Relaxed structures from a DFT study of an N vacancy near the interface of SiO2 on Si3N4

They can include metastable forms and reference structures, such as a clean host or a free molecule. Learned potentials proposed many of the starting structures, and made any amorphous part.

A periodic cell (H22N161O150Si194, net moment 1 μB), relaxed in HSE06:
527
Lattice="11.3 11.3 0 -11.3 11.3 0 0.0291 0.0511 25.4063" pbc="T T T"
O -4.998 10.144 0.142
O 6.305 10.148 0.135
Si 6.873 8.629 0.234
Si -4.43 8.626 0.253
Si -8.079 9.713 0.302
Si 3.217 9.733 0.303
O -0.796 10.591 0.329
O 10.501 10.59 0.33
O -2.311 5.931 0.37
N 1.794 6.48 0.354
N -0.58 7.875 0.44
O -2.296 17.198 0.359
N 1.794 17.767 0.352
N -0.582 19.168 0.436
Si -1.666 2.26 0.698
Si -1.664 13.544 0.695
O 4.999 5.924 0.793
N -7.106 8.36 0.825
N 4.198 8.373 0.801
O 5.004 17.215 0.798
O -0.214 2.952 0.945
N 1.681 9.271 0.88
O -0.212 14.238 0.937
N 1.678 20.562 0.871
Si 1.157 2.031 1.06
N -7.524 11.137 1.08
N 3.783 11.146 1.089
Si 1.163 13.322 1.067
Si -5.175 16.096 1.084
Si 6.138 16.094 1.088
N -2.997 3.102 1.304
Si 3.479 3.839 1.333
Si -5.792 10.912 1.283
Si 5.514 10.91 1.283
N -2.995 14.392 1.292
Si 3.487 15.134 1.335
Si -1.294 6.628 1.417
Si -1.287 17.91 1.402
N -5.033 12.34 1.62
N 6.276 12.335 1.628
O -8.743 13.85 1.684
O 2.561 13.848 1.692
N -6.212 14.817 1.73
N 5.097 14.812 1.73
N -4.672 7.967 1.838
N 6.633 7.965 1.816
N -2.035 12.169 1.835
N 9.269 12.178 1.829
Si -0.676 11.13 1.888
Si 10.625 11.134 1.886
N -0.101 5.516 2.008
Si 1.52 6.139 1.973
N -0.093 16.804 2
Si 1.527 17.433 1.972
Si -3.524 12.897 2.077
Si 7.781 12.9 2.084
N 0.683 0.887 2.212
N 0.682 12.183 2.22
N 2.712 4.97 2.341
N 2.721 16.268 2.341
N -4.186 5.284 2.439
Si -6.266 8.421 2.383
Si 5.037 8.415 2.361
N -4.182 16.579 2.42
Si 1.307 9.196 2.576
Si 1.306 20.494 2.569
Si -5.78 13.458 2.724
Si 5.524 13.454 2.727
Si -3.263 3.896 2.815
N -6.096 10.062 2.8
N 5.207 10.052 2.797
Si -3.259 15.192 2.801
N -2.151 7.115 2.905
H -1.025 9.057 2.949
N -0.313 9.774 2.856
Si -7.547 11.022 2.879
Si 3.76 11.018 2.883
Si -3.899 18.22 2.933
N -2.145 18.409 2.881
H -1.025 20.358 2.933
N -0.314 21.075 2.852
Si -3.905 6.925 2.96
N 1.472 7.547 3.082
N 1.475 18.845 3.077
H 3.624 6.873 3.429
N -4.222 13.848 3.412
N 7.079 13.846 3.42
Si -0.323 4.623 3.462
N -8.917 10.184 3.508
N 2.386 10.184 3.511
Si -0.315 15.91 3.452
H 3.623 18.194 3.475
N -6.994 12.567 3.629
N 4.311 12.564 3.633
N 0.872 3.426 3.738
N -6.897 7.493 3.695
N 4.403 7.468 3.657
N 0.882 14.721 3.741
N -1.799 15.13 3.732
Si 0.711 1.696 3.824
N -1.81 3.852 3.751
Si 2.375 4.238 3.848
Si 0.712 12.991 3.83
Si 2.384 15.539 3.849
H -1.561 1.897 4.106
H -1.565 13.175 4.095
N -0.833 1.286 4.44
N -0.832 12.58 4.449
Si -1.648 6.721 4.538
Si -1.636 18.012 4.509
N -0.143 5.999 4.649
N -4.479 7.381 4.584
N 6.821 7.362 4.552
N -0.133 17.29 4.635
N 2.407 5.662 4.733
Si 1.341 6.917 4.727
N 2.418 16.967 4.73
Si 1.345 18.217 4.721
N -9.34 12.439 4.896
N 1.963 12.439 4.901
N 3.421 3.519 4.993
N 3.432 14.824 4.996
N -2.865 5.559 5.118
Si 5.237 7.18 5.126
Si -9.408 10.716 5.094
Si 1.892 10.714 5.096
Si -7.777 13.158 5.103
Si 3.525 13.161 5.1
N -2.851 16.843 5.074
Si -6.06 7.207 5.163
H -3.875 13.751 5.207
H 7.428 13.758 5.201
Si -2.264 15.314 5.45
Si -2.269 4.027 5.468
N 0.324 10.414 5.671
N 0.324 21.718 5.667
N -2.041 7.783 5.846
Si -1.021 11.61 5.782
Si 10.283 11.616 5.772
N -2.036 19.071 5.814
Si -3.518 6.853 5.925
Si -3.51 18.129 5.88
Si 3.299 4.981 5.961
N 4.863 5.647 6.001
N -3.229 14.005 5.962
N 8.069 14.01 5.962
Si 3.307 16.29 5.961
N 4.866 16.966 6.022
N 1.858 7.693 6.213
N -8.234 10.141 6.24
N 3.071 10.132 6.231
N 1.855 18.996 6.21
N -2.385 10.687 6.278
N 8.923 10.683 6.253
H -0.468 5.017 6.398
H -5.753 10.664 6.436
H 5.554 10.665 6.393
H -0.472 16.321 6.377
N 5.064 8.26 6.503
N -6.241 8.274 6.557
N -1.139 4.312 6.677
N -7.128 12.829 6.682
N 4.181 12.83 6.675
N -1.141 15.616 6.661
Si -7.95 8.522 6.797
Si 3.363 8.51 6.784
Si -2.012 9.089 6.891
Si 4.283 11.124 6.947
Si -2.004 20.38 6.858
Si -7.027 11.129 6.976
N -0.579 0.851 7.317
N -0.571 12.151 7.32
N -4.29 17.822 7.344
N 2.275 5.163 7.374
N -4.301 6.559 7.399
Si 0.355 10.641 7.376
N 2.277 16.473 7.368
Si -5.507 16.55 7.407
Si 5.792 16.575 7.433
Si 0.349 21.941 7.372
Si 7.468 13.786 7.548
Si -3.826 13.78 7.553
N -5.235 14.826 7.638
N 6.064 14.846 7.643
Si 1.838 6.79 7.743
N 7.696 9.147 7.688
N -3.609 9.164 7.741
Si 7.976 10.881 7.723
Si 1.825 18.095 7.741
Si 6.343 8.102 7.766
Si -3.32 10.897 7.757
Si -4.977 8.139 7.852
N -0.55 9.288 7.941
N -4.506 12.166 7.921
N 6.797 12.163 7.898
N -0.548 20.583 7.931
N -9.677 11.512 8.137
N 1.64 11.521 8.119
Si -6.627 13.842 8.086
Si 4.674 13.853 8.07
Si -1.053 15.097 8.248
N 0.579 3.156 8.293
Si -1.053 3.791 8.265
N 3.187 7.677 8.315
N 0.581 14.462 8.271
N 3.161 18.992 8.326
Si 0.522 1.493 8.415
Si 0.537 12.797 8.404
N -2.38 2.706 8.515
N -2.367 14.006 8.514
Si 1.956 4.064 8.639
Si 1.952 15.371 8.626
N -7.094 10.849 8.704
N 4.22 10.834 8.67
N 4.903 5.508 8.825
N 0.587 6.955 8.938
N -8.04 14.38 8.879
N 3.267 14.399 8.87
N 4.906 16.848 8.852
N 0.574 18.259 8.934
N 8.857 11.132 9.181
N -2.422 11.167 9.197
Si -5.642 11.674 9.238
Si 5.653 11.674 9.203
Si 0.236 8.61 9.284
Si 0.227 19.912 9.288
Si 4.321 6.987 9.425
N 5.686 8.07 9.354
Si -8.719 10.978 9.432
Si 2.602 10.964 9.399
Si 4.297 18.322 9.44
N -5.687 8.156 9.464
N -1.073 4.857 9.607
Si 9.39 12.731 9.575
Si -1.868 12.753 9.593
H -6.036 16.236 9.577
N -1.089 16.167 9.588
H 5.278 16.292 9.611
N -6.212 13.16 9.711
N 5.096 13.161 9.686
N 1.689 9.548 9.814
N 1.679 20.854 9.855
N -0.233 1.25 9.969
N -0.182 12.555 9.973
H -1.937 4.892 10.124
H -1.929 16.122 10.144
N 1.717 4.838 10.171
Si 0.257 5.749 10.204
N 1.698 16.148 10.152
Si 0.232 17.055 10.198
N 6.432 10.633 10.265
N -4.83 10.66 10.302
Si -7.746 13.598 10.418
Si 3.571 13.603 10.397
N 2.447 12.285 10.647
Si 5.853 9.094 10.685
Si -3.244 11.192 10.688
Si 8.01 11.153 10.662
N -8.913 12.3 10.666
Si -5.435 9.15 10.842
N -0.385 8.712 10.886
N -0.411 20 10.879
N 3.891 6.477 11.033
H -2.479 7.058 11.006
N 8.414 12.837 10.963
N -2.817 12.878 11.001
N 3.862 17.8 11.034
H -2.527 18.382 11.048
Si 2.913 16.333 11.338
Si 0.615 0.846 11.373
Si 2.94 5.035 11.361
O 4.367 9.018 11.377
Si 1.202 9.213 11.422
Si 0.707 12.146 11.366
Si 1.164 20.514 11.452
N -7.631 14.777 11.714
N 3.627 14.772 11.703
N -0.111 6.287 11.831
Si -1.319 7.559 11.757
N -0.153 17.573 11.834
Si -1.342 18.867 11.772
O 6.838 8.723 11.94
O -4.259 8.752 11.923
N -6.831 9.187 11.912
N 1.113 10.668 12.242
N -2.589 10.752 12.238
Si -7.545 7.652 12.313
Si 3.804 7.72 12.256
N -10.356 10.673 12.272
N 8.512 10.732 12.262
N 2.079 8.043 12.358
N 2.027 19.317 12.379
Si 8.986 12.434 12.499
Si -2.173 12.45 12.51
N -0.593 1.531 12.605
N -0.455 12.825 12.605
O 2.243 5.446 12.792
O 2.209 16.719 12.763
Si 1.18 6.664 12.914
O -5.766 16.123 12.949
Si 1.139 17.927 12.925
Si -3.863 9.943 13.001
Si 7.192 9.938 13.002
N -5.203 11.087 13.031
O 5.504 16.025 12.985
N 5.836 11.041 13.099
N -1.731 8.163 13.303
Si -6.683 10.266 13.308
Si 4.411 14.831 13.287
Si -6.774 14.857 13.255
N -1.692 19.519 13.317
H -1.198 20.393 13.449
O -8.029 11.155 13.497
H -1.134 8.945 13.55
O 7.905 12.943 13.623
O -5.825 13.607 13.597
N 4.753 7.259 13.709
Si 4.332 10.34 13.692
Si 2.04 10.746 13.677
O -3.212 12.941 13.69
O 5.277 13.539 13.672
N -6.672 7.073 13.759
Si -9.583 10.755 13.784
Si -5.345 5.957 13.935
Si 6.015 6.051 13.892
O -3.888 6.735 13.905
O -3.802 18.063 13.868
Si 6.39 12.436 13.973
Si -4.76 12.469 13.954
Si 0.053 1.84 14.136
Si 0.26 13.079 14.116
O 1.094 3.07 14.213
O 1.635 12.218 14.177
O 0.836 14.55 14.442
O 0.796 7.028 14.458
Si -2.922 7.933 14.508
O 0.841 18.201 14.506
Si -2.903 19.293 14.503
O 3.554 3.71 14.587
N -3.752 9.439 14.644
N 7.44 9.429 14.636
O -10.381 11.858 14.615
O 3.413 15.005 14.597
O 1.503 9.614 14.713
O 1.568 20.73 14.657
N -6.462 9.571 14.893
O -1.132 2.052 15.192
Si -6.793 7.944 15.249
O -0.802 12.624 15.241
Si 4.506 8.018 15.27
N 4.752 9.703 15.252
O 6.133 16.464 15.347
O -5.139 16.555 15.305
Si 2.199 3.287 15.397
Si 1.516 8.15 15.407
O -4.896 11.847 15.462
O 6.407 11.864 15.505
Si 2.082 14.688 15.497
Si 1.536 19.336 15.452
Si -5.02 10.209 15.623
O 3.012 7.644 15.719
Si 6.311 10.238 15.751
O -2.199 7.774 15.943
O 3.048 18.944 15.853
O -2.225 19.149 15.963
O -8.9 13.187 16.236
O -5.67 7.421 16.327
O 1.514 4.379 16.433
O 5.582 7.449 16.369
O 2.202 13.303 16.394
O 1.565 15.864 16.524
Si -4.981 5.99 16.721
Si -4.999 17.326 16.713
Si -1.093 1.973 16.799
O -0.779 5.84 16.82
Si -1.029 13.151 16.75
O 0.837 8.337 16.853
O -0.791 14.725 16.859
O -0.812 17.224 16.892
O 0.802 19.589 16.858
Si -2.005 6.807 17.219
O -5.153 9.982 17.233
O -2.544 12.847 17.151
O 8.74 12.825 17.239
Si -2.044 18.189 17.249
O 0.082 0.996 17.293
O -3.474 6.104 17.304
Si 0.117 15.975 17.293
O -3.508 17.474 17.333
O -0.771 3.398 17.437
Si 0.194 4.676 17.369
O 6.373 10.032 17.365
Si -9.613 12.222 17.376
O -9.33 10.604 17.476
O 1.91 10.675 17.561
Si 1.648 12.299 17.579
O 0.049 12.431 17.703
O -5.835 16.437 17.725
O 5.495 16.463 17.796
Si 1.201 9.305 18.111
Si 1.219 20.582 18.081
O -6.606 14.109 18.378
O 4.766 14.1 18.41
Si -3.325 13.099 18.532
O -1.659 7.515 18.648
Si -5.467 10.784 18.612
Si 8.012 13.137 18.636
O -4.017 14.564 18.56
O 7.343 14.613 18.643
O -0.236 9.7 18.746
Si 5.919 10.812 18.716
O -4.459 12.01 18.699
O -9.028 12.897 18.728
Si -5.488 15.229 18.72
O -1.699 18.901 18.673
O -0.193 21.035 18.739
O -6.917 11.482 18.758
O 4.443 11.469 18.793
Si 5.854 15.245 18.778
O 0.567 5.045 18.882
O 6.85 12.092 18.886
O 2.364 12.906 18.883
O 0.319 16.018 18.882
Si -7.465 12.962 19.131
O 2.107 19.715 19.15
O 2.089 8.433 19.182
Si 3.938 12.957 19.203
Si -1.344 8.838 19.55
Si -1.314 20.208 19.564
O -2.268 12.831 19.716
O -2.76 9.567 19.778
O 8.594 9.669 19.834
O 9.106 12.842 19.778
O -5.278 9.848 19.926
O 6.071 9.875 20.032
O 3.84 6.591 20.193
O 5.758 15.945 20.222
O -5.542 15.955 20.155
O 3.818 17.847 20.185
Si 0.682 16.162 20.441
Si 2.465 18.732 20.408
Si 0.737 4.97 20.482
Si 2.501 7.489 20.456
O 1.848 3.824 20.727
O -7.37 13.426 20.673
O 4.041 13.453 20.736
O 1.864 15.094 20.713
O 1.244 17.679 20.687
O 1.309 6.449 20.872
Si -3.948 9.845 20.856
Si 7.415 9.879 20.939
Si 4.85 5.641 21.059
O -0.719 8.73 21.056
Si 4.824 16.934 21.091
O -0.666 20.081 21.058
Si -2.344 12.285 21.237
O -0.639 4.56 21.292
Si 9.005 12.319 21.307
O -0.648 15.802 21.335
Si 3.147 3.264 21.506
O -3.651 11.328 21.485
Si 3.156 14.554 21.524
O -1.08 11.344 21.588
O 7.711 11.353 21.59
O 2.86 8.456 21.716
O 10.283 11.397 21.657
O 2.795 19.668 21.699
O 4.01 4.567 21.939
O -5.544 6.579 21.982
O 5.801 6.569 21.954
O -4.048 8.724 22.02
O 3.975 15.877 21.984
O -2.329 2.435 22.092
O 7.327 8.715 22.057
Si -0.48 9.947 22.132
O -2.342 13.677 22.064
Si -0.434 21.278 22.157
O -10.154 10.26 22.39
O 1.098 10.254 22.361
Si -1.239 3.581 22.478
Si -1.262 14.814 22.495
O -8.616 13.789 22.821
O 2.66 13.758 22.812
Si -4.504 7.414 22.881
Si 6.826 7.396 22.879
O 0.004 2.704 22.999
Si 2.173 9.207 22.962
O -0.016 13.953 23.034
Si 2.181 20.458 22.959
O -3.232 6.482 23.269
O -3.215 17.75 23.274
O -1.18 9.464 23.502
O -1.153 20.766 23.505
Si 1.424 2.958 23.683
O -1.938 4.368 23.711
O 1.459 4.636 23.749
Si 1.413 14.23 23.691
O -1.978 15.595 23.72
O 1.268 8.148 23.798
O 1.455 15.909 23.757
O 1.254 19.42 23.793
O 3.678 6.55 24.012
O 3.675 17.843 24.024
O -8.07 9.764 24.052
O 3.204 9.833 24.058
Si -2.97 5.379 24.441
N -5.188 7.785 24.407
N 6.12 7.78 24.391
Si -2.974 16.642 24.443
Si 2.542 5.515 24.59
Si 2.541 16.797 24.59
H -1.762 13.101 24.735
H 9.536 13.138 24.73
O 1.512 1.902 24.909
O 1.529 13.181 24.92
O -4.371 4.761 25.025
O -4.386 16.052 25.023
Si -6.593 7.16 25.148
Si 4.712 7.166 25.134
Si -1.342 9.274 25.093
Si -1.336 20.571 25.092
O 3.349 4.244 25.192
O 3.356 15.533 25.193
O 8.444 8.89 25.344
Si 1.074 7.996 25.39
O -2.858 8.892 25.368
Si 1.071 19.282 25.387
